Relaxed structures: P63/mmc Ti(0001) on Pbcm PbO(100)

13 cells of Ti(0001) on 4 of PbO(100), with [2-750] along [01-2]; the film is strained by +4.2% and +3.3% in the plane and −2.5% along its normal. The learned potential PET-MAD placed the film on the substrate, for up to three pairs of terminations. DFT then relaxed up to 6 Å on each side of the interface, with the rest of the substrate held and the rest of the film rigid, and the same atoms of each slab alone.

The interface (O64Pb64Ti65), relaxed in r2SCAN+rVV10:
193
Lattice="9.448 5.5022 0 -9.448 5.5022 0 0 0 46.08" pbc="T T F"
Pb -1.169 2.788 7.054
Pb 3.555 2.788 7.054
Pb -8.255 5.419 7.052
Pb -3.531 5.42 7.052
Pb 1.193 5.42 7.052
Pb 5.917 5.42 7.052
Pb -1.169 8.29 7.054
Pb 3.555 8.29 7.054
O -3.53 3.232 7.617
O 1.194 3.232 7.617
O -5.893 4.978 7.616
O -1.169 4.978 7.616
O 3.555 4.978 7.616
O 8.279 4.978 7.616
O -3.53 8.734 7.617
O 1.194 8.734 7.617
O -1.167 2.225 9.21
O 3.557 2.225 9.21
O -8.256 5.987 9.207
O -3.532 5.987 9.207
O 1.192 5.987 9.207
O 5.916 5.987 9.207
O -1.167 7.727 9.21
O 3.557 7.727 9.21
Pb -3.528 2.67 9.775
Pb 1.196 2.67 9.775
Pb -5.891 5.541 9.771
Pb -1.167 5.541 9.771
Pb 3.558 5.541 9.771
Pb 8.281 5.541 9.771
Pb -3.528 8.172 9.775
Pb 1.196 8.172 9.775
Pb -1.181 2.809 12.983
Pb 3.543 2.809 12.983
Pb -8.267 5.444 12.983
Pb -3.543 5.444 12.983
Pb 1.181 5.444 12.983
Pb 5.905 5.444 12.983
Pb -1.181 8.311 12.983
Pb 3.543 8.311 12.983
O -3.543 3.254 13.553
O 1.181 3.254 13.553
O -5.905 4.999 13.553
O -1.181 4.999 13.553
O 3.543 4.999 13.553
O 8.267 4.999 13.553
O -3.543 8.756 13.553
O 1.181 8.756 13.553
O -1.181 2.248 15.145
O 3.543 2.248 15.145
O -8.267 6.005 15.145
O -3.543 6.005 15.145
O 1.181 6.005 15.145
O 5.905 6.005 15.145
O -1.181 7.75 15.145
O 3.543 7.75 15.145
Pb -3.543 2.693 15.715
Pb 1.181 2.693 15.715
Pb -5.905 5.56 15.715
Pb -1.181 5.56 15.715
Pb 3.543 5.56 15.715
Pb 8.267 5.56 15.715
Pb -3.543 8.195 15.715
Pb 1.181 8.195 15.715
Pb -1.181 2.809 18.898
Pb 3.543 2.809 18.898
Pb -8.267 5.444 18.898
Pb -3.543 5.444 18.898
Pb 1.181 5.444 18.898
Pb 5.905 5.444 18.898
Pb -1.181 8.311 18.898
Pb 3.543 8.311 18.898
O -3.543 3.254 19.468
O 1.181 3.254 19.468
O -5.905 4.999 19.468
O -1.181 4.999 19.468
O 3.543 4.999 19.468
O 8.267 4.999 19.468
O -3.543 8.756 19.468
O 1.181 8.756 19.468
O -1.181 2.248 21.06
O 3.543 2.248 21.06
O -8.267 6.005 21.06
O -3.543 6.005 21.06
O 1.181 6.005 21.06
O 5.905 6.005 21.06
O -1.181 7.75 21.06
O 3.543 7.75 21.06
Pb -3.543 2.693 21.63
Pb 1.181 2.693 21.63
Pb -5.905 5.56 21.63
Pb -1.181 5.56 21.63
Pb 3.543 5.56 21.63
Pb 8.267 5.56 21.63
Pb -3.543 8.195 21.63
Pb 1.181 8.195 21.63
Pb -1.344 8.499 24.457
Pb -3.584 5.449 24.622
Pb 5.99 5.84 24.744
O 8.232 5.149 24.779
Pb 3.605 3.12 24.896
O 5.923 3.62 25.161
Pb 3.349 8.515 25.283
Pb -1.124 3.019 25.432
Pb 1.178 5.713 25.432
Pb -8.567 5.778 25.429
O -5.779 5.181 25.559
O -1.18 5.208 25.585
O -3.503 3.472 25.662
O 3.584 5.257 25.709
O 1.171 9.058 25.656
O 1.22 3.537 25.816
O -3.495 6.584 26.48
O -1.165 7.942 26.57
O 5.969 6.467 26.93
O 3.625 2.411 26.991
Pb -3.202 8.653 27.411
Pb -5.309 5.843 27.611
Pb -1.616 5.899 27.631
Pb 0.623 8.659 27.719
Pb -3.746 3.019 27.814
O -1.299 3.355 27.8
O 0.948 5.888 27.758
O 3.155 8.034 27.768
Pb 1.62 2.945 27.921
Pb 4.037 5.417 27.863
O -7.677 5.45 27.985
Pb 8.147 5.975 27.95
Ti 0.95 5.697 29.582
Ti 3.031 7.845 29.617
Ti -1.263 3.437 29.655
Ti -7.506 5.477 29.774
Ti 6.517 4.021 30.123
Ti -4.324 4.673 30.096
Ti -5.115 7.466 30.215
Ti -2.257 6.691 30.271
Ti 5.894 6.975 30.347
Ti -0.123 8.748 30.352
Ti 3.723 5.006 30.473
Ti -0.83 0.606 30.62
Ti 1.352 2.79 30.56
Ti -6.103 4.039 32.137
Ti -0.848 5.295 32.16
Ti 1.269 7.327 32.192
Ti -3.093 3.355 32.288
Ti 4.842 3.501 32.405
Ti 1.899 4.553 32.442
Ti -3.922 6.162 32.413
Ti 4.08 6.776 32.411
Ti -6.763 6.892 32.379
Ti -1.725 8.338 32.434
Ti 0.619 10.385 32.441
Ti -0.445 2.436 32.473
Ti 6.814 5.609 32.468
Ti -0.728 0.67 34.604
Ti 1.452 2.786 34.604
Ti -1.455 3.632 34.604
Ti 6.54 4.056 34.604
Ti -4.362 4.479 34.604
Ti 3.632 4.902 34.604
Ti -7.269 5.325 34.604
Ti 0.725 5.749 34.604
Ti -2.182 6.595 34.604
Ti 5.813 7.018 34.604
Ti -5.089 7.441 34.604
Ti 2.906 7.865 34.604
Ti -0.001 8.711 34.604
Ti -0.267 2.345 36.901
Ti -3.174 3.191 36.901
Ti 4.82 3.615 36.901
Ti -6.081 4.038 36.901
Ti 1.913 4.461 36.901
Ti -0.994 5.308 36.901
Ti 7.001 5.731 36.901
Ti -3.901 6.154 36.901
Ti 4.093 6.577 36.901
Ti -6.808 7 36.901
Ti 1.186 7.424 36.901
Ti -1.721 8.27 36.901
Ti 0.46 10.386 36.901
Ti -0.747 0.657 39.017
Ti 1.433 2.773 39.017
Ti -1.474 3.619 39.017
Ti 6.521 4.043 39.017
Ti -4.381 4.466 39.017
Ti 3.614 4.889 39.017
Ti -7.288 5.312 39.017
Ti 0.707 5.736 39.017
Ti -2.2 6.582 39.017
Ti 5.794 7.005 39.017
Ti -5.107 7.429 39.017
Ti 2.887 7.852 39.017
Ti -0.02 8.698 39.017

The strained slab of P63/mmc Ti(0001) alone (Ti65), relaxed in r2SCAN+rVV10:
65
Lattice="9.448 5.5022 0 -9.448 5.5022 0 0 0 22.4" pbc="T T F"
Ti -0.702 0.71 6.816
Ti 1.477 2.829 6.814
Ti -1.429 3.676 6.812
Ti 6.566 4.099 6.814
Ti -4.335 4.522 6.813
Ti 3.658 4.946 6.814
Ti -7.242 5.367 6.814
Ti 0.752 5.79 6.815
Ti -2.156 6.637 6.816
Ti 5.839 7.062 6.817
Ti -5.065 7.485 6.815
Ti 2.93 7.907 6.814
Ti 0.024 8.755 6.813
Ti -0.231 2.394 8.908
Ti -3.136 3.241 8.909
Ti 4.858 3.664 8.909
Ti -6.042 4.087 8.909
Ti 1.952 4.51 8.91
Ti -0.955 5.357 8.91
Ti 7.038 5.78 8.911
Ti -3.864 6.204 8.91
Ti 4.13 6.627 8.91
Ti -6.771 7.049 8.909
Ti 1.223 7.473 8.909
Ti -1.682 8.319 8.909
Ti 0.499 10.436 8.911
Ti -0.706 0.714 11.202
Ti 1.475 2.83 11.202
Ti -1.432 3.677 11.202
Ti 6.562 4.1 11.202
Ti -4.339 4.523 11.202
Ti 3.655 4.947 11.202
Ti -7.246 5.37 11.202
Ti 0.748 5.793 11.202
Ti -2.159 6.64 11.202
Ti 5.835 7.063 11.202
Ti -5.066 7.486 11.202
Ti 2.928 7.909 11.202
Ti 0.021 8.756 11.202
Ti -0.244 2.389 13.499
Ti -3.152 3.236 13.499
Ti 4.843 3.659 13.499
Ti -6.059 4.082 13.499
Ti 1.936 4.505 13.499
Ti -0.971 5.352 13.499
Ti 7.023 5.775 13.499
Ti -3.878 6.198 13.499
Ti 4.116 6.622 13.499
Ti -6.785 7.045 13.499
Ti 1.209 7.468 13.499
Ti -1.698 8.315 13.499
Ti 0.482 10.431 13.499
Ti -0.724 0.701 15.615
Ti 1.456 2.817 15.615
Ti -1.451 3.664 15.615
Ti 6.543 4.087 15.615
Ti -4.358 4.511 15.615
Ti 3.636 4.934 15.615
Ti -7.265 5.357 15.615
Ti 0.729 5.78 15.615
Ti -2.178 6.627 15.615
Ti 5.817 7.05 15.615
Ti -5.085 7.473 15.615
Ti 2.91 7.896 15.615
Ti 0.003 8.743 15.615
